Relaxed structures from a DFT study of Nb on Au's site in Au (Fm-3m)

They can include metastable forms and reference structures, such as a clean host or a free molecule. Learned potentials proposed many of the starting structures, and made any amorphous part.

A periodic cell (Au215Nb), relaxed in r2SCAN:
216
Lattice="0 12.3734 12.3734 12.3734 0 12.3734 12.3734 12.3734 0" pbc="T T T"
Nb 0 0 0
Au 2.037 2.037 0
Au 4.118 4.118 0
Au 6.187 6.187 0
Au 8.256 8.256 0
Au 10.337 10.337 0
Au 2.037 0 2.037
Au 0 2.037 2.037
Au 12.373 10.337 2.037
Au 10.337 12.373 2.037
Au 4.124 2.062 2.062
Au 2.062 4.124 2.062
Au 6.186 4.126 2.062
Au 4.126 6.186 2.062
Au 8.248 6.187 2.062
Au 6.187 8.248 2.062
Au 10.311 8.25 2.062
Au 8.25 10.311 2.062
Au 4.118 0 4.118
Au 2.062 2.062 4.124
Au 6.186 2.062 4.126
Au 0 4.118 4.118
Au 4.126 4.126 4.126
Au 8.249 4.124 4.124
Au 2.062 6.186 4.126
Au 6.187 6.187 4.125
Au 10.311 6.187 4.126
Au 4.124 8.249 4.124
Au 8.248 8.248 4.126
Au 12.373 8.256 4.118
Au 6.187 10.311 4.126
Au 10.311 10.311 4.124
Au 14.436 10.311 4.124
Au 8.256 12.373 4.118
Au 10.311 14.436 4.124
Au 12.373 12.373 4.16
Au 6.187 0 6.187
Au 4.126 2.062 6.186
Au 8.248 2.062 6.187
Au 2.062 4.126 6.186
Au 6.187 4.125 6.187
Au 10.311 4.126 6.187
Au 0 6.187 6.187
Au 4.125 6.187 6.187
Au 8.249 6.187 6.187
Au 12.373 6.187 6.187
Au 2.062 8.248 6.187
Au 6.187 8.249 6.187
Au 10.311 8.248 6.186
Au 14.436 8.248 6.186
Au 4.126 10.311 6.187
Au 8.248 10.311 6.186
Au 12.373 10.306 6.19
Au 16.499 10.311 6.186
Au 6.187 12.373 6.187
Au 10.306 12.373 6.19
Au 14.441 12.373 6.19
Au 8.248 14.436 6.186
Au 12.373 14.441 6.19
Au 10.311 16.499 6.186
Au 6.187 2.062 8.248
Au 10.311 2.062 8.25
Au 4.124 4.124 8.249
Au 8.248 4.126 8.248
Au 2.062 6.187 8.248
Au 6.187 6.187 8.249
Au 10.311 6.186 8.248
Au 14.436 6.186 8.248
Au 4.126 8.248 8.248
Au 8.249 8.249 8.249
Au 12.373 8.249 8.249
Au 16.498 8.249 8.249
Au 2.062 10.311 8.25
Au 6.186 10.311 8.248
Au 18.561 10.311 8.248
Au 8.249 12.373 8.249
Au 12.373 12.373 8.248
Au 16.498 12.373 8.249
Au 6.186 14.436 8.248
Au 8.249 16.498 8.249
Au 12.373 16.498 8.249
Au 10.311 18.561 8.248
Au 8.256 0 8.256
Au 12.373 4.118 8.256
Au 0 8.256 8.256
Au 10.311 10.311 8.25
Au 14.436 10.311 8.25
Au 4.118 12.373 8.256
Au 10.311 14.436 8.25
Au 14.436 14.436 8.25
Au 10.337 0 10.337
Au 12.373 2.037 10.337
Au 8.25 2.062 10.311
Au 6.187 4.126 10.311
Au 10.311 4.124 10.311
Au 14.436 4.124 10.311
Au 4.126 6.187 10.311
Au 8.248 6.186 10.311
Au 12.373 6.19 10.306
Au 16.499 6.186 10.311
Au 2.062 8.25 10.311
Au 6.186 8.248 10.311
Au 18.561 8.248 10.311
Au 10.311 8.25 10.311
Au 14.436 8.25 10.311
Au 0 10.337 10.337
Au 4.124 10.311 10.311
Au 8.25 10.311 10.311
Au 12.373 10.312 10.312
Au 16.497 10.311 10.311
Au 20.623 10.311 10.311
Au 2.037 12.373 10.337
Au 6.19 12.373 10.306
Au 10.312 12.373 10.312
Au 14.435 12.373 10.312
Au 18.556 12.373 10.306
Au 4.124 14.436 10.311
Au 8.25 14.436 10.311
Au 12.373 14.435 10.312
Au 16.497 14.436 10.311
Au 6.186 16.499 10.311
Au 10.311 16.497 10.311
Au 14.436 16.497 10.311
Au 8.248 18.561 10.311
Au 12.373 18.556 10.306
Au 10.311 20.623 10.311
Au 10.337 2.037 12.373
Au 8.256 4.118 12.373
Au 12.373 4.16 12.373
Au 6.187 6.187 12.373
Au 10.306 6.19 12.373
Au 14.441 6.19 12.373
Au 8.249 8.249 12.373
Au 12.373 8.248 12.373
Au 16.498 8.249 12.373
Au 4.118 8.256 12.373
Au 2.037 10.337 12.373
Au 6.19 10.306 12.373
Au 10.312 10.312 12.373
Au 14.435 10.312 12.373
Au 18.556 10.306 12.373
Au 4.16 12.373 12.373
Au 8.248 12.373 12.373
Au 12.373 12.373 12.373
Au 16.499 12.373 12.373
Au 20.587 12.373 12.373
Au 6.19 14.441 12.373
Au 10.312 14.435 12.373
Au 14.435 14.435 12.373
Au 18.556 14.441 12.373
Au 8.249 16.498 12.373
Au 12.373 16.499 12.373
Au 16.498 16.498 12.373
Au 10.306 18.556 12.373
Au 14.441 18.556 12.373
Au 12.373 20.587 12.373
Au 10.311 4.124 14.436
Au 8.248 6.186 14.436
Au 12.373 6.19 14.441
Au 6.186 8.248 14.436
Au 10.311 8.25 14.436
Au 14.436 8.25 14.436
Au 4.124 10.311 14.436
Au 8.25 10.311 14.436
Au 12.373 10.312 14.435
Au 16.497 10.311 14.436
Au 6.19 12.373 14.441
Au 10.312 12.373 14.435
Au 14.435 12.373 14.435
Au 18.556 12.373 14.441
Au 8.25 14.436 14.436
Au 12.373 14.435 14.435
Au 16.497 14.436 14.436
Au 20.623 14.436 14.436
Au 10.311 16.497 14.436
Au 14.436 16.497 14.436
Au 18.561 16.499 14.436
Au 12.373 18.556 14.441
Au 16.499 18.561 14.436
Au 14.436 20.623 14.436
Au 10.311 6.186 16.499
Au 8.249 8.249 16.498
Au 12.373 8.249 16.498
Au 6.186 10.311 16.499
Au 10.311 10.311 16.497
Au 14.436 10.311 16.497
Au 8.249 12.373 16.498
Au 12.373 12.373 16.499
Au 16.498 12.373 16.498
Au 10.311 14.436 16.497
Au 14.436 14.436 16.497
Au 18.561 14.436 16.499
Au 12.373 16.498 16.498
Au 16.498 16.498 16.498
Au 20.621 16.499 16.499
Au 14.436 18.561 16.499
Au 18.56 18.56 16.498
Au 16.499 20.621 16.499
Au 10.311 8.248 18.561
Au 8.248 10.311 18.561
Au 12.373 10.306 18.556
Au 10.306 12.373 18.556
Au 14.441 12.373 18.556
Au 12.373 14.441 18.556
Au 16.499 14.436 18.561
Au 14.436 16.499 18.561
Au 18.56 16.498 18.56
Au 16.498 18.56 18.56
Au 20.622 18.56 18.56
Au 18.56 20.622 18.56
Au 10.311 10.311 20.623
Au 12.373 12.373 20.587
Au 14.436 14.436 20.623
Au 16.499 16.499 20.621
Au 18.56 18.56 20.622
Au 20.621 20.621 20.621
